Relaxed structures from a DFT study of As on Si's site next to interstitial O in SiC (P63mc)

They can include metastable forms and reference structures, such as a clean host or a free molecule. Learned potentials proposed many of the starting structures, and made any amorphous part.

A periodic cell (AsC80OSi79, charge -1), relaxed in r2SCAN:
161
Lattice="-6.1558 10.6621 0 7.6947 -2.6655 -10.0771 -12.3115 -5.3311 0" pbc="T T T"
Si -3.086 -5.335 -10.058
Si -0.003 -5.327 -10.069
Si -1.541 -2.667 -10.073
Si -6.161 -0.004 -10.071
Si -3.072 0 -10.072
Si 0.004 0 -10.073
Si 3.081 -0.004 -10.068
Si -7.7 2.669 -10.07
Si -4.615 2.664 -10.069
Si -1.529 2.668 -10.069
Si 1.541 2.665 -10.07
Si -3.075 5.331 -10.072
Si 0.002 5.341 -10.057
Si 3.071 5.329 -10.075
C -6.157 -5.183 -8.287
C 4.489 -2.742 -8.287
C -10.65 2.591 -8.282
C -3.096 -5.34 -8.179
C -1.551 -2.666 -8.185
C 1.506 -2.666 -8.19
C -7.709 -2.646 -8.191
C -4.603 -2.636 -8.188
C -9.225 -0.018 -8.188
C -6.155 0 -8.184
C -3.072 0.01 -8.187
C 0.001 0 -8.187
C 3.092 -0.011 -8.186
C -7.667 2.666 -8.185
C -4.612 2.658 -8.186
C -1.534 2.67 -8.185
C 1.542 2.666 -8.183
C -6.162 5.329 -8.185
C -3.094 5.305 -8.188
C -0.001 5.353 -8.179
Si -4.724 -6.287 -7.569
Si -3.088 -3.571 -7.562
Si -0.015 -3.553 -7.561
Si -6.158 -3.511 -7.615
Si 4.717 -0.957 -7.571
Si -7.703 -0.89 -7.563
Si -4.609 -0.877 -7.562
Si -1.537 -0.888 -7.56
Si 1.555 -0.886 -7.564
Si -9.204 1.759 -7.585
Si -6.148 1.777 -7.558
Si -3.068 1.783 -7.558
Si 0.004 1.779 -7.561
Si 3.08 1.758 -7.564
Si -7.715 4.446 -7.56
Si -4.623 4.434 -7.56
Si -1.525 4.459 -7.56
Si 1.524 4.456 -7.561
Si -3.114 7.088 -7.589
Si -0.002 7.234 -7.54
O -12.315 3.569 -7.048
C -9.241 -3.55 -5.66
C -6.158 -3.516 -5.683
C -3.073 -3.544 -5.659
C -10.772 -0.895 -5.66
C -7.696 -0.888 -5.665
C -4.62 -0.884 -5.665
C -1.543 -0.885 -5.665
C 1.527 -0.888 -5.661
C -9.226 1.773 -5.672
C -6.156 1.776 -5.664
C -3.081 1.775 -5.664
C -0.002 1.777 -5.664
C -7.687 4.444 -5.657
C -4.618 4.44 -5.665
C -1.544 4.431 -5.66
C -6.159 7.108 -5.665
C -3.089 7.102 -5.677
C -7.796 -6.207 -5.616
C -12.314 1.703 -5.602
C -10.676 4.459 -5.614
As -6.158 -5.342 -5.035
Si -7.717 -2.653 -5.036
Si -4.599 -2.651 -5.038
Si -1.534 -2.659 -5.043
Si -9.239 0.001 -5.043
Si -6.16 0.002 -5.042
Si -3.078 0.003 -5.039
Si -0.007 0.003 -5.04
Si 3.029 0.024 -5.003
Si -10.773 2.636 -5.032
Si -7.697 2.665 -5.042
Si -4.619 2.666 -5.044
Si -1.542 2.663 -5.04
Si 1.536 2.67 -5.044
Si -6.15 5.332 -5.04
Si -3.076 5.33 -5.047
Si -0.002 5.299 -5.012
Si -9.186 5.359 -5.001
Si -4.615 7.995 -5.046
Si -1.542 7.966 -5.033
C -10.773 -2.666 -3.157
C -4.62 -2.668 -3.154
C -9.236 -0.001 -3.151
C -6.162 -0.002 -3.156
C -3.083 -0.002 -3.154
C -0.003 0.001 -3.152
C -7.695 2.666 -3.15
C -4.622 2.666 -3.163
C -1.541 2.662 -3.152
C -3.078 5.332 -3.158
C -7.692 7.996 -3.16
C -4.615 7.995 -3.156
C -9.249 -5.324 -3.125
C -7.697 -2.666 -3.148
C -12.312 -0.017 -3.128
C -13.857 2.66 -3.138
C -10.767 2.662 -3.137
C -12.312 5.335 -3.1
C -9.215 5.342 -3.121
C -6.152 5.332 -3.15
Si -10.781 -4.434 -2.509
Si -7.719 -4.431 -2.496
Si -12.308 -1.783 -2.513
Si -9.241 -1.776 -2.514
Si -6.157 -1.775 -2.516
Si -3.072 -1.782 -2.524
Si -13.851 0.878 -2.512
Si -10.774 0.881 -2.512
Si -7.698 0.888 -2.518
Si -4.624 0.892 -2.527
Si -1.542 0.887 -2.512
Si -12.313 3.526 -2.502
Si -15.395 3.553 -2.51
Si -9.228 3.555 -2.509
Si -6.154 3.554 -2.517
Si -3.084 3.554 -2.529
Si -10.748 6.231 -2.497
Si -7.679 6.228 -2.5
Si -4.613 6.219 -2.52
Si -6.155 8.881 -2.526
C -10.765 -4.433 -0.636
C -12.299 -1.773 -0.638
C -9.235 -1.778 -0.622
C -6.156 -1.778 -0.623
C -13.852 0.886 -0.619
C -10.77 0.891 -0.62
C -7.7 0.889 -0.626
C -4.632 0.894 -0.65
C -1.542 0.887 -0.622
C -15.391 3.554 -0.617
C -12.312 3.552 -0.617
C -9.231 3.556 -0.618
C -6.156 3.555 -0.625
C -3.092 3.56 -0.65
C -13.847 6.22 -0.615
C -10.771 6.216 -0.617
C -7.687 6.224 -0.614
C -4.617 6.22 -0.628
C -9.234 8.868 -0.647
C -6.155 8.872 -0.648
Si -12.308 -0.003 -0.001
Si -6.159 0.005 0
Si -3.105 -0.016 -0.025
Si -1.542 2.692 -0.027
Si -3.085 5.327 -0.003
Si -6.136 10.646 -0.02
